Relaxed structures from a DFT study of H at the Σ11 (113)[1-10] symmetric tilt grain boundary in bcc Mo

They can include metastable forms and reference structures, such as a clean host or a free molecule. Learned potentials proposed many of the starting structures, and made any amorphous part.

A periodic cell (HMo168), relaxed in r2SCAN with the first 24 atoms held:
169
Lattice="6.6838 7.3892 0 -6.6838 7.3892 0 0 0 27.1508" pbc="T T T"
Mo -1.114 4.393 0.204
Mo 3.342 4.393 0.204
Mo -5.57 7.175 0.159
Mo -1.114 7.175 0.159
Mo 3.342 7.175 0.159
Mo 1.114 11.782 0.204
Mo -1.114 1.754 0.411
Mo -3.342 9.143 0.411
Mo 1.114 9.143 0.411
Mo -3.342 6.43 1.465
Mo 1.114 6.43 1.465
Mo 5.57 6.43 1.465
Mo -3.342 3.718 1.669
Mo 1.114 3.717 1.669
Mo -1.114 11.107 1.669
Mo -5.57 8.432 25.178
Mo -1.114 8.432 25.178
Mo 3.342 8.432 25.178
Mo 1.114 3.627 25.896
Mo -1.114 11.016 25.896
Mo 3.342 11.016 25.896
Mo -3.342 6.364 26.037
Mo 1.114 6.364 26.037
Mo 5.57 6.364 26.037
Mo -5.57 8.513 2.288
Mo -1.114 8.513 2.287
Mo 3.341 8.513 2.287
Mo -1.115 5.713 2.752
Mo 3.341 5.712 2.752
Mo 1.113 13.101 2.752
Mo -1.115 3.067 3.087
Mo -3.343 10.456 3.086
Mo 1.113 10.456 3.086
Mo -3.342 7.782 3.661
Mo 1.114 7.782 3.661
Mo 5.57 7.782 3.661
Mo -3.343 5.036 4.145
Mo 1.113 5.036 4.146
Mo -1.115 12.425 4.145
Mo 1.115 2.395 4.57
Mo -1.113 9.784 4.571
Mo 3.342 9.784 4.571
Mo -5.57 7.076 5.074
Mo -1.114 7.076 5.074
Mo 3.342 7.076 5.074
Mo -1.114 4.389 5.546
Mo 3.342 4.389 5.546
Mo 1.113 11.778 5.546
Mo -1.114 1.718 6.001
Mo -3.342 9.107 6
Mo 1.113 9.107 6.001
Mo -3.341 6.41 6.486
Mo 1.115 6.41 6.487
Mo 5.57 6.41 6.486
Mo -3.342 3.718 6.965
Mo 1.115 3.718 6.966
Mo -1.114 11.107 6.965
Mo -5.57 8.417 7.443
Mo -1.113 8.417 7.445
Mo 3.341 8.417 7.444
Mo -1.113 5.718 7.931
Mo 3.342 5.718 7.93
Mo 1.114 13.108 7.929
Mo -1.113 3.047 8.385
Mo -3.34 10.437 8.386
Mo 1.115 10.438 8.383
Mo -3.34 7.752 8.856
Mo 1.114 7.75 8.859
Mo 5.57 7.751 8.856
Mo -3.342 5.04 9.358
Mo 1.114 5.04 9.359
Mo -1.114 12.43 9.358
Mo 1.115 2.401 9.788
Mo -1.113 9.789 9.788
Mo 3.343 9.791 9.788
Mo -5.569 7.047 10.265
Mo -1.113 7.044 10.27
Mo 3.342 7.044 10.268
Mo -1.112 4.37 10.848
Mo 1.113 11.761 10.849
Mo 3.346 4.369 10.851
Mo -1.112 1.724 11.184
Mo -3.337 9.111 11.183
Mo 1.115 9.116 11.177
Mo -3.35 6.314 11.63
Mo 1.121 6.315 11.644
Mo 5.571 6.312 11.629
Mo -3.346 3.721 12.266
Mo 1.121 3.714 12.258
Mo -1.11 11.116 12.27
Mo -5.569 8.396 12.469
Mo -1.109 8.401 12.472
Mo 3.346 8.401 12.469
Mo -1.117 5.683 13.425
Mo 3.335 5.653 13.547
Mo 1.121 13.041 13.57
Mo -1.119 2.976 13.72
Mo -3.339 10.396 13.732
Mo 1.115 10.404 13.732
Mo -3.344 7.616 13.773
Mo 5.568 7.602 13.767
Mo 1.131 7.652 13.77
H -0.179 5.145 15.061
Mo -5.566 8.39 15.051
Mo -1.111 8.397 15.055
Mo 3.35 8.405 15.057
Mo -3.344 3.746 15.188
Mo 1.153 3.718 15.184
Mo -1.111 11.133 15.193
Mo -3.341 6.326 15.909
Mo 1.125 6.35 15.911
Mo 5.572 6.321 15.907
Mo -1.106 1.736 16.323
Mo -3.337 9.127 16.324
Mo 1.118 9.138 16.326
Mo -1.124 4.379 16.645
Mo 3.346 4.38 16.621
Mo 1.119 11.772 16.622
Mo -5.565 7.044 17.252
Mo 3.348 7.048 17.253
Mo -1.114 7.059 17.267
Mo 1.119 2.412 17.708
Mo -1.11 9.803 17.712
Mo 3.348 9.803 17.711
Mo -3.341 5.038 18.153
Mo 1.12 5.037 18.16
Mo -1.111 12.425 18.152
Mo 5.574 7.749 18.666
Mo -3.341 7.751 18.669
Mo 1.12 7.751 18.668
Mo -1.109 3.033 19.127
Mo -3.338 10.421 19.126
Mo 1.118 10.422 19.128
Mo -1.111 5.695 19.578
Mo 3.345 5.693 19.573
Mo 1.115 13.083 19.574
Mo -5.568 8.391 20.062
Mo -1.111 8.393 20.065
Mo 3.346 8.392 20.064
Mo 1.117 3.686 20.546
Mo -1.112 11.075 20.547
Mo 3.344 11.076 20.547
Mo -3.34 6.369 21.029
Mo 1.116 6.371 21.029
Mo 5.572 6.369 21.028
Mo -1.111 1.68 21.52
Mo -3.34 9.069 21.52
Mo 1.117 9.07 21.519
Mo -1.112 4.34 21.966
Mo 3.343 4.34 21.966
Mo 1.115 11.729 21.967
Mo -5.569 7.012 22.425
Mo -1.112 7.013 22.426
Mo 3.343 7.012 22.424
Mo 1.116 2.338 22.938
Mo -1.112 9.728 22.939
Mo 3.344 9.728 22.939
Mo -3.342 4.962 23.383
Mo 1.114 4.962 23.383
Mo -1.114 12.351 23.383
Mo -3.341 7.716 23.835
Mo 1.115 7.717 23.835
Mo 5.57 7.716 23.834
Mo -1.114 2.992 24.472
Mo -3.342 10.381 24.472
Mo 1.114 10.381 24.471
Mo -1.113 5.633 24.767
Mo 3.343 5.634 24.766
Mo 1.115 13.023 24.766

A periodic cell (HMo168), relaxed in r2SCAN with the first 24 atoms held:
169
Lattice="6.6838 7.3892 0 -6.6838 7.3892 0 0 0 27.1508" pbc="T T T"
Mo -1.114 4.393 0.204
Mo 3.342 4.393 0.204
Mo -5.57 7.175 0.159
Mo -1.114 7.175 0.159
Mo 3.342 7.175 0.159
Mo 1.114 11.782 0.204
Mo -1.114 1.754 0.411
Mo -3.342 9.143 0.411
Mo 1.114 9.143 0.411
Mo -3.342 6.43 1.465
Mo 1.114 6.43 1.465
Mo 5.57 6.43 1.465
Mo -3.342 3.718 1.669
Mo 1.114 3.717 1.669
Mo -1.114 11.107 1.669
Mo -5.57 8.432 25.178
Mo -1.114 8.432 25.178
Mo 3.342 8.432 25.178
Mo 1.114 3.627 25.896
Mo -1.114 11.016 25.896
Mo 3.342 11.016 25.896
Mo -3.342 6.364 26.037
Mo 1.114 6.364 26.037
Mo 5.57 6.364 26.037
Mo -5.569 8.523 2.285
Mo -1.114 8.523 2.284
Mo 3.342 8.523 2.285
Mo -1.115 5.724 2.752
Mo 3.341 5.724 2.752
Mo 1.113 13.113 2.752
Mo -1.115 3.082 3.088
Mo -3.343 10.472 3.088
Mo 1.113 10.472 3.088
Mo -3.341 7.802 3.657
Mo 1.115 7.802 3.657
Mo 5.57 7.801 3.658
Mo -3.342 5.058 4.148
Mo 1.114 5.057 4.149
Mo -1.114 12.447 4.148
Mo 1.115 2.418 4.573
Mo -1.112 9.808 4.573
Mo 3.344 9.808 4.573
Mo -5.569 7.103 5.075
Mo -1.113 7.104 5.074
Mo 3.343 7.103 5.075
Mo -1.113 4.418 5.551
Mo 3.343 4.418 5.551
Mo 1.115 11.807 5.55
Mo -1.113 1.752 5.996
Mo -3.341 9.142 5.997
Mo 1.115 9.142 5.997
Mo -3.34 6.446 6.484
Mo 1.117 6.448 6.483
Mo 5.572 6.446 6.484
Mo -3.34 3.755 6.971
Mo 1.116 3.755 6.971
Mo -1.112 11.144 6.97
Mo -5.569 8.462 7.447
Mo -1.111 8.463 7.445
Mo 3.345 8.462 7.446
Mo -1.111 5.763 7.929
Mo 3.345 5.761 7.933
Mo 1.115 13.15 7.933
Mo -1.11 3.095 8.391
Mo -3.338 10.484 8.392
Mo 1.118 10.485 8.39
Mo -3.342 7.812 8.844
Mo 1.119 7.812 8.845
Mo 5.573 7.811 8.846
Mo -3.34 5.093 9.358
Mo 1.119 5.092 9.351
Mo -1.112 12.48 9.359
Mo 1.118 2.466 9.81
Mo -1.111 9.859 9.807
Mo 3.347 9.858 9.807
Mo -5.566 7.097 10.249
Mo -1.114 7.112 10.237
Mo 3.347 7.102 10.25
Mo -1.125 4.425 10.871
Mo 3.346 4.426 10.895
Mo 1.119 11.819 10.895
Mo -1.107 1.78 11.191
Mo -3.337 9.17 11.189
Mo 1.118 9.181 11.188
Mo -3.341 6.365 11.593
Mo 1.126 6.387 11.591
Mo 5.572 6.36 11.593
Mo 1.153 3.749 12.334
Mo -3.345 3.781 12.33
Mo -1.112 11.17 12.325
H -0.172 5.187 12.45
Mo -5.568 8.415 12.461
Mo -1.113 8.427 12.459
Mo 3.348 8.433 12.457
Mo -3.342 7.618 13.73
Mo 5.568 7.603 13.735
Mo 1.13 7.654 13.735
Mo -1.119 2.971 13.797
Mo -3.34 10.394 13.784
Mo 1.114 10.404 13.784
Mo 3.335 5.649 14.008
Mo 1.12 13.04 14
Mo -1.116 5.669 14.102
Mo -5.568 8.361 15.042
Mo -1.108 8.364 15.042
Mo 3.347 8.366 15.043
Mo -1.111 11.077 15.248
Mo 1.12 3.677 15.257
Mo 3.34 11.072 15.25
Mo -3.349 6.273 15.868
Mo 1.12 6.274 15.855
Mo 5.57 6.27 15.869
Mo -1.113 1.678 16.333
Mo -3.338 9.065 16.332
Mo 1.115 9.071 16.339
Mo -1.112 4.32 16.671
Mo 3.345 4.319 16.669
Mo 1.113 11.71 16.671
Mo -5.569 6.994 17.241
Mo -1.113 6.992 17.239
Mo 3.342 6.992 17.239
Mo 1.115 2.345 17.729
Mo -1.112 9.733 17.73
Mo 3.344 9.735 17.729
Mo -3.342 4.985 18.155
Mo 1.114 4.985 18.154
Mo -1.114 12.375 18.155
Mo -3.341 7.69 18.657
Mo 1.115 7.689 18.654
Mo 5.57 7.69 18.657
Mo -1.113 2.985 19.134
Mo -3.34 10.375 19.132
Mo 1.115 10.376 19.135
Mo -1.113 5.652 19.579
Mo 3.342 5.652 19.579
Mo 1.114 13.041 19.58
Mo -5.569 8.348 20.068
Mo -1.113 8.348 20.067
Mo 3.341 8.347 20.067
Mo 1.115 3.65 20.551
Mo -1.114 11.039 20.552
Mo 3.342 11.039 20.552
Mo -3.342 6.333 21.028
Mo 1.114 6.333 21.028
Mo 5.569 6.333 21.028
Mo -1.113 1.646 21.515
Mo -3.341 9.035 21.516
Mo 1.115 9.034 21.515
Mo -1.114 4.312 21.972
Mo 3.342 4.312 21.971
Mo 1.113 11.701 21.972
Mo -5.57 6.987 22.428
Mo -1.114 6.987 22.428
Mo 3.342 6.987 22.428
Mo 1.115 2.317 22.941
Mo -1.113 9.706 22.94
Mo 3.342 9.706 22.94
Mo -3.343 4.942 23.386
Mo 1.113 4.942 23.386
Mo -1.115 12.331 23.386
Mo -3.342 7.698 23.832
Mo 1.114 7.698 23.832
Mo 5.57 7.698 23.832
Mo -1.115 2.977 24.472
Mo -3.343 10.367 24.472
Mo 1.113 10.367 24.472
Mo -1.113 5.624 24.768
Mo 3.343 5.624 24.768
Mo 1.115 13.013 24.768

A periodic cell (HMo168), relaxed in r2SCAN with the first 24 atoms held:
169
Lattice="6.6838 7.3892 0 -6.6838 7.3892 0 0 0 27.1508" pbc="T T T"
Mo -1.114 4.393 0.204
Mo 3.342 4.393 0.204
Mo -5.57 7.175 0.159
Mo -1.114 7.175 0.159
Mo 3.342 7.175 0.159
Mo 1.114 11.782 0.204
Mo -1.114 1.754 0.411
Mo -3.342 9.143 0.411
Mo 1.114 9.143 0.411
Mo -3.342 6.43 1.465
Mo 1.114 6.43 1.465
Mo 5.57 6.43 1.465
Mo -3.342 3.718 1.669
Mo 1.114 3.717 1.669
Mo -1.114 11.107 1.669
Mo -5.57 8.432 25.178
Mo -1.114 8.432 25.178
Mo 3.342 8.432 25.178
Mo 1.114 3.627 25.896
Mo -1.114 11.016 25.896
Mo 3.342 11.016 25.896
Mo -3.342 6.364 26.037
Mo 1.114 6.364 26.037
Mo 5.57 6.364 26.037
Mo -5.57 8.52 2.285
Mo -1.113 8.521 2.285
Mo 3.342 8.521 2.285
Mo -1.115 5.722 2.752
Mo 3.342 5.722 2.752
Mo 1.113 13.111 2.752
Mo -1.114 3.08 3.087
Mo -3.342 10.469 3.087
Mo 1.114 10.47 3.088
Mo -3.341 7.799 3.657
Mo 1.115 7.799 3.657
Mo 5.57 7.799 3.658
Mo -3.342 5.053 4.147
Mo 1.114 5.054 4.147
Mo -1.114 12.443 4.147
Mo 1.116 2.415 4.572
Mo -1.111 9.804 4.572
Mo 3.344 9.804 4.573
Mo -5.568 7.098 5.075
Mo -1.112 7.099 5.074
Mo 3.344 7.099 5.074
Mo 3.344 4.413 5.549
Mo 1.116 11.802 5.55
Mo -1.112 4.413 5.55
Mo -1.112 1.747 5.996
Mo -3.34 9.136 5.996
Mo 1.116 9.137 5.997
Mo -3.338 6.441 6.484
Mo 1.118 6.442 6.482
Mo 5.573 6.44 6.483
Mo -3.34 3.75 6.97
Mo 1.117 3.75 6.967
Mo -1.11 11.138 6.969
Mo -5.568 8.454 7.445
Mo -1.11 8.454 7.445
Mo 3.346 8.455 7.446
Mo -1.11 5.755 7.93
Mo 3.346 5.754 7.931
Mo 1.117 13.143 7.933
Mo -1.11 3.088 8.39
Mo -3.335 10.476 8.386
Mo 1.119 10.477 8.389
Mo -3.336 7.8 8.845
Mo 1.118 7.802 8.845
Mo 5.574 7.802 8.845
Mo -3.341 5.084 9.36
Mo 1.119 5.084 9.351
Mo -1.108 12.473 9.358
Mo 1.121 2.454 9.795
Mo -1.107 9.846 9.803
Mo 3.344 9.846 9.804
Mo -1.107 7.088 10.249
Mo -5.564 7.091 10.252
Mo 3.345 7.091 10.25
Mo -1.113 4.421 10.869
Mo 3.358 4.42 10.881
Mo 1.119 11.812 10.892
Mo -1.11 1.774 11.187
Mo -3.334 9.163 11.184
Mo 1.118 9.169 11.188
Mo -3.337 6.357 11.604
Mo 1.13 6.359 11.59
Mo 5.574 6.357 11.595
Mo -3.342 3.776 12.321
Mo 1.149 3.759 12.271
Mo -1.107 11.164 12.32
Mo -5.574 8.424 12.455
Mo -1.11 8.417 12.457
Mo 3.344 8.428 12.457
Mo -3.353 7.642 13.728
Mo 1.122 7.623 13.733
Mo 5.567 7.602 13.736
Mo -1.166 2.964 13.777
H 0.13 4.372 13.78
Mo -3.327 10.407 13.775
Mo 1.113 10.4 13.779
Mo 3.33 5.653 13.966
Mo 1.13 13.04 13.987
Mo -1.192 5.738 14.068
Mo -5.576 8.375 15.041
Mo -1.112 8.382 15.042
Mo 3.34 8.37 15.043
Mo -1.112 11.091 15.245
Mo 3.334 11.075 15.248
Mo 1.142 3.688 15.271
Mo -3.347 6.285 15.861
Mo 1.122 6.291 15.88
Mo 5.569 6.279 15.874
Mo -1.114 1.69 16.33
Mo -3.344 9.079 16.331
Mo 1.113 9.081 16.334
Mo -1.119 4.329 16.679
Mo 3.346 4.333 16.672
Mo 1.113 11.72 16.668
Mo -5.569 7.003 17.237
Mo -1.116 7.002 17.238
Mo 3.342 7.001 17.241
Mo 1.114 2.354 17.732
Mo -1.113 9.744 17.729
Mo 3.341 9.742 17.728
Mo -3.347 4.994 18.154
Mo 1.111 4.994 18.159
Mo -1.113 12.383 18.157
Mo -3.342 7.698 18.657
Mo 1.112 7.699 18.658
Mo 5.57 7.699 18.658
Mo -1.115 2.992 19.133
Mo -3.341 10.382 19.133
Mo 1.113 10.382 19.134
Mo -1.115 5.659 19.579
Mo 3.342 5.659 19.581
Mo 1.113 13.048 19.58
Mo -5.571 8.353 20.067
Mo -1.115 8.354 20.067
Mo 3.341 8.354 20.068
Mo 1.113 3.656 20.553
Mo -1.114 11.044 20.553
Mo 3.341 11.045 20.551
Mo -3.342 6.339 21.028
Mo 1.113 6.339 21.029
Mo 5.569 6.338 21.029
Mo -1.114 1.65 21.516
Mo -3.342 9.04 21.517
Mo 1.114 9.04 21.517
Mo -1.115 4.316 21.971
Mo 3.341 4.316 21.971
Mo 1.113 11.705 21.972
Mo -5.57 6.991 22.428
Mo -1.114 6.991 22.428
Mo 3.342 6.991 22.429
Mo 1.114 2.32 22.941
Mo -1.114 9.709 22.941
Mo 3.342 9.71 22.941
Mo -3.343 4.945 23.386
Mo 1.112 4.945 23.387
Mo -1.115 12.334 23.387
Mo -3.342 7.7 23.833
Mo 1.114 7.701 23.833
Mo 5.569 7.701 23.833
Mo -1.115 2.979 24.472
Mo -3.343 10.369 24.472
Mo 1.113 10.369 24.473
Mo -1.113 5.625 24.768
Mo 3.343 5.625 24.768
Mo 1.115 13.014 24.768

A periodic cell (HMo168), relaxed in r2SCAN with the first 24 atoms held:
169
Lattice="6.6838 7.3892 0 -6.6838 7.3892 0 0 0 27.1508" pbc="T T T"
Mo -1.114 4.393 0.204
Mo 3.342 4.393 0.204
Mo -5.57 7.175 0.159
Mo -1.114 7.175 0.159
Mo 3.342 7.175 0.159
Mo 1.114 11.782 0.204
Mo -1.114 1.754 0.411
Mo -3.342 9.143 0.411
Mo 1.114 9.143 0.411
Mo -3.342 6.43 1.465
Mo 1.114 6.43 1.465
Mo 5.57 6.43 1.465
Mo -3.342 3.718 1.669
Mo 1.114 3.717 1.669
Mo -1.114 11.107 1.669
Mo -5.57 8.432 25.178
Mo -1.114 8.432 25.178
Mo 3.342 8.432 25.178
Mo 1.114 3.627 25.896
Mo -1.114 11.016 25.896
Mo 3.342 11.016 25.896
Mo -3.342 6.364 26.037
Mo 1.114 6.364 26.037
Mo 5.57 6.364 26.037
Mo -5.57 8.514 2.287
Mo -1.114 8.514 2.287
Mo 3.342 8.514 2.287
Mo -1.115 5.714 2.751
Mo 3.341 5.713 2.751
Mo 1.113 13.102 2.751
Mo -1.115 3.068 3.087
Mo -3.343 10.458 3.086
Mo 1.113 10.458 3.086
Mo -3.342 7.784 3.66
Mo 1.114 7.784 3.66
Mo 5.569 7.784 3.66
Mo -3.343 5.039 4.145
Mo 1.113 5.039 4.145
Mo -1.115 12.428 4.145
Mo 1.114 2.398 4.57
Mo -1.114 9.786 4.57
Mo 3.342 9.787 4.57
Mo -5.57 7.079 5.073
Mo -1.114 7.079 5.072
Mo 3.342 7.079 5.073
Mo -1.115 4.392 5.545
Mo 3.341 4.392 5.546
Mo 1.113 11.781 5.546
Mo -1.115 1.722 6.001
Mo -3.342 9.111 6
Mo 1.113 9.111 6
Mo -3.341 6.413 6.486
Mo 1.114 6.414 6.485
Mo 5.57 6.413 6.486
Mo -3.343 3.722 6.965
Mo 1.115 3.722 6.965
Mo -1.114 11.111 6.965
Mo -5.57 8.422 7.443
Mo -1.114 8.422 7.442
Mo 3.341 8.421 7.442
Mo -1.114 5.723 7.93
Mo 3.343 5.724 7.929
Mo 1.114 13.113 7.928
Mo -1.114 3.052 8.384
Mo -3.34 10.442 8.385
Mo 1.115 10.442 8.384
Mo -3.341 7.757 8.856
Mo 1.113 7.756 8.857
Mo 5.571 7.756 8.856
Mo -3.343 5.046 9.358
Mo 1.113 5.047 9.357
Mo -1.114 12.435 9.357
Mo 1.116 2.408 9.787
Mo -1.113 9.795 9.786
Mo 3.342 9.795 9.787
Mo -5.572 7.053 10.266
Mo -1.114 7.053 10.267
Mo 3.344 7.051 10.265
Mo -1.113 4.375 10.842
Mo 3.348 4.377 10.849
Mo 1.112 11.765 10.848
Mo -1.113 1.734 11.185
Mo -3.34 9.118 11.182
Mo 1.115 9.118 11.18
Mo -3.353 6.324 11.634
Mo 1.124 6.322 11.636
Mo 5.57 6.318 11.629
Mo -3.352 3.719 12.265
Mo 1.13 3.721 12.255
Mo -1.111 11.126 12.27
Mo -5.574 8.407 12.469
Mo -1.109 8.418 12.472
Mo 3.346 8.406 12.467
Mo -1.149 5.74 13.343
Mo 3.332 5.653 13.58
Mo 1.129 13.045 13.575
Mo -1.124 3.001 13.727
Mo -3.334 10.403 13.733
Mo 1.113 10.403 13.733
Mo -3.352 7.631 13.777
Mo 1.133 7.633 13.778
Mo 5.569 7.613 13.765
H -0.535 4.576 14.778
Mo -5.57 8.398 15.055
Mo -1.107 8.379 15.057
Mo 3.35 8.409 15.054
Mo -3.359 3.747 15.195
Mo 1.163 3.721 15.2
Mo -1.108 11.127 15.193
Mo -3.347 6.323 15.908
Mo 1.139 6.328 15.916
Mo 5.573 6.32 15.901
Mo -1.111 1.726 16.334
Mo -3.333 9.122 16.328
Mo 1.118 9.129 16.326
Mo 3.361 4.37 16.628
Mo 1.113 11.765 16.625
Mo -1.119 4.382 16.669
Mo 3.342 7.04 17.248
Mo -5.564 7.038 17.251
Mo -1.108 7.043 17.262
Mo 1.123 2.405 17.715
Mo -1.107 9.792 17.714
Mo 3.344 9.796 17.714
Mo -3.344 5.032 18.157
Mo 1.121 5.029 18.159
Mo -1.111 12.422 18.151
Mo -3.339 7.744 18.67
Mo 1.119 7.744 18.671
Mo 5.574 7.743 18.667
Mo -1.111 3.028 19.128
Mo -3.336 10.416 19.129
Mo 1.117 10.417 19.129
Mo -1.111 5.69 19.582
Mo 3.346 5.688 19.574
Mo 1.115 13.078 19.575
Mo -5.568 8.387 20.063
Mo -1.11 8.386 20.066
Mo 3.346 8.386 20.063
Mo 1.117 3.682 20.548
Mo -1.111 11.071 20.547
Mo 3.344 11.072 20.549
Mo -3.341 6.365 21.03
Mo 1.117 6.366 21.03
Mo 5.573 6.365 21.029
Mo -1.111 1.676 21.521
Mo -3.339 9.066 21.52
Mo 1.117 9.066 21.521
Mo -1.113 4.337 21.967
Mo 3.344 4.337 21.968
Mo 1.115 11.726 21.968
Mo -5.568 7.01 22.426
Mo -1.112 7.009 22.427
Mo 3.344 7.009 22.425
Mo 1.116 2.336 22.939
Mo -1.112 9.725 22.939
Mo 3.344 9.725 22.939
Mo -3.342 4.959 23.384
Mo 1.114 4.959 23.384
Mo -1.114 12.348 23.383
Mo -3.341 7.715 23.835
Mo 1.115 7.715 23.835
Mo 5.57 7.714 23.834
Mo -1.114 2.99 24.473
Mo -3.342 10.38 24.472
Mo 1.114 10.38 24.472
Mo -1.113 5.632 24.767
Mo 3.343 5.633 24.767
Mo 1.115 13.022 24.767

A periodic cell (HMo167), relaxed in r2SCAN with the first 24 atoms held:
168
Lattice="6.6838 7.3892 0 -6.6838 7.3892 0 0 0 27.1508" pbc="T T T"
Mo -1.114 4.393 0.204
Mo 3.342 4.393 0.204
Mo -5.57 7.175 0.159
Mo -1.114 7.175 0.159
Mo 3.342 7.175 0.159
Mo 1.114 11.782 0.204
Mo -1.114 1.754 0.411
Mo -3.342 9.143 0.411
Mo 1.114 9.143 0.411
Mo -3.342 6.43 1.465
Mo 1.114 6.43 1.465
Mo 5.57 6.43 1.465
Mo -3.342 3.718 1.669
Mo 1.114 3.717 1.669
Mo -1.114 11.107 1.669
Mo -5.57 8.432 25.178
Mo -1.114 8.432 25.178
Mo 3.342 8.432 25.178
Mo 1.114 3.627 25.896
Mo -1.114 11.016 25.896
Mo 3.342 11.016 25.896
Mo -3.342 6.364 26.037
Mo 1.114 6.364 26.037
Mo 5.57 6.364 26.037
Mo -5.569 8.523 2.298
Mo -1.115 8.523 2.298
Mo 3.341 8.525 2.295
Mo -1.116 5.728 2.765
Mo 3.341 5.727 2.765
Mo 1.113 13.117 2.765
Mo -1.115 3.088 3.103
Mo -3.343 10.475 3.105
Mo 1.112 10.478 3.103
Mo -3.343 7.804 3.678
Mo 1.112 7.807 3.67
Mo 5.57 7.806 3.67
Mo -3.343 5.069 4.168
Mo 1.111 5.066 4.165
Mo -1.114 12.455 4.165
Mo 1.115 2.426 4.592
Mo -1.115 9.816 4.592
Mo 3.342 9.818 4.587
Mo -5.57 7.112 5.101
Mo -1.115 7.112 5.101
Mo 3.342 7.113 5.092
Mo -1.117 4.432 5.578
Mo 3.341 4.428 5.574
Mo 1.115 11.821 5.578
Mo -1.114 1.765 6.023
Mo -3.343 9.148 6.037
Mo 1.113 9.154 6.023
Mo -3.341 6.46 6.53
Mo 1.111 6.46 6.51
Mo 5.574 6.46 6.509
Mo -3.343 3.778 6.998
Mo 1.113 3.77 6.998
Mo -1.112 11.159 6.999
Mo -5.571 8.477 7.482
Mo -1.114 8.478 7.48
Mo 3.342 8.484 7.467
Mo -1.125 5.782 7.98
Mo 3.342 5.779 7.958
Mo 1.124 13.172 7.984
Mo -1.122 3.122 8.423
Mo -3.341 10.497 8.431
Mo 1.124 10.511 8.425
Mo -3.343 7.82 8.928
Mo 1.107 7.828 8.876
Mo 5.578 7.827 8.876
Mo 1.108 5.109 9.384
Mo -1.109 12.496 9.383
Mo -3.342 5.133 9.454
Mo 1.11 2.485 9.845
Mo -1.109 9.872 9.848
Mo 3.344 9.891 9.826
Mo -5.555 7.115 10.318
Mo -1.129 7.119 10.307
Mo 3.342 7.124 10.267
Mo -1.131 4.479 10.935
Mo 3.341 4.451 10.905
Mo 1.133 11.865 10.935
Mo -1.11 1.812 11.204
Mo 1.114 9.2 11.206
Mo -3.349 9.172 11.252
Mo 1.125 6.386 11.623
Mo 5.556 6.379 11.619
Mo -3.345 6.483 12.025
Mo 1.115 3.807 12.334
Mo -1.11 11.191 12.331
Mo -3.338 3.835 12.357
Mo -1.139 8.44 12.488
Mo -5.565 8.452 12.491
Mo 3.346 8.46 12.467
H -2.284 7.178 13.637
Mo 5.558 7.644 13.733
Mo 1.137 7.656 13.734
Mo -1.106 3.003 13.775
Mo -3.34 10.398 13.771
Mo 1.115 10.403 13.772
Mo 3.343 5.615 13.963
Mo -1.136 5.666 14.002
Mo 1.181 13.091 13.98
Mo -5.519 8.311 14.989
Mo -1.134 8.34 15.015
Mo 3.348 8.364 15.045
Mo 1.125 3.663 15.225
Mo -1.109 11.062 15.226
Mo 3.347 11.058 15.228
Mo -3.339 6.295 15.521
Mo 1.128 6.254 15.835
Mo 5.566 6.254 15.84
Mo -1.094 1.669 16.313
Mo -3.336 9.03 16.259
Mo 1.107 9.062 16.316
Mo -1.119 4.325 16.623
Mo 1.134 11.721 16.624
Mo 3.347 4.312 16.653
Mo -5.55 6.983 17.178
Mo -1.12 6.98 17.185
Mo 3.347 6.988 17.219
Mo 1.118 2.336 17.685
Mo -1.104 9.731 17.692
Mo 3.35 9.744 17.716
Mo -3.337 4.995 18.092
Mo 1.115 4.979 18.129
Mo -1.106 12.37 18.131
Mo -3.336 7.676 18.584
Mo 1.11 7.685 18.628
Mo 5.583 7.686 18.627
Mo -1.114 2.985 19.103
Mo -3.337 10.363 19.088
Mo 1.124 10.376 19.104
Mo -1.115 5.652 19.539
Mo 1.123 13.043 19.538
Mo 3.346 5.651 19.556
Mo -5.566 8.344 20.035
Mo -1.111 8.344 20.037
Mo 3.346 8.348 20.048
Mo 1.119 3.645 20.523
Mo -1.111 11.036 20.526
Mo 3.345 11.044 20.532
Mo -3.338 6.329 20.991
Mo 1.114 6.33 21.006
Mo 5.575 6.331 21.006
Mo -1.11 1.643 21.491
Mo -3.338 9.025 21.482
Mo 1.117 9.032 21.491
Mo -1.113 4.31 21.948
Mo 3.344 4.306 21.949
Mo 1.117 11.7 21.949
Mo -5.567 6.985 22.407
Mo -1.111 6.985 22.407
Mo 3.344 6.986 22.414
Mo 1.118 2.312 22.925
Mo -1.114 9.702 22.925
Mo 3.344 9.704 22.93
Mo -3.341 4.944 23.369
Mo 1.114 4.94 23.37
Mo -1.113 12.33 23.371
Mo -3.341 7.693 23.815
Mo 1.114 7.696 23.822
Mo 5.572 7.695 23.822
Mo -1.114 2.978 24.458
Mo -3.342 10.364 24.457
Mo 1.114 10.367 24.457
Mo -1.112 5.622 24.756
Mo 3.344 5.621 24.756
Mo 1.116 13.011 24.757
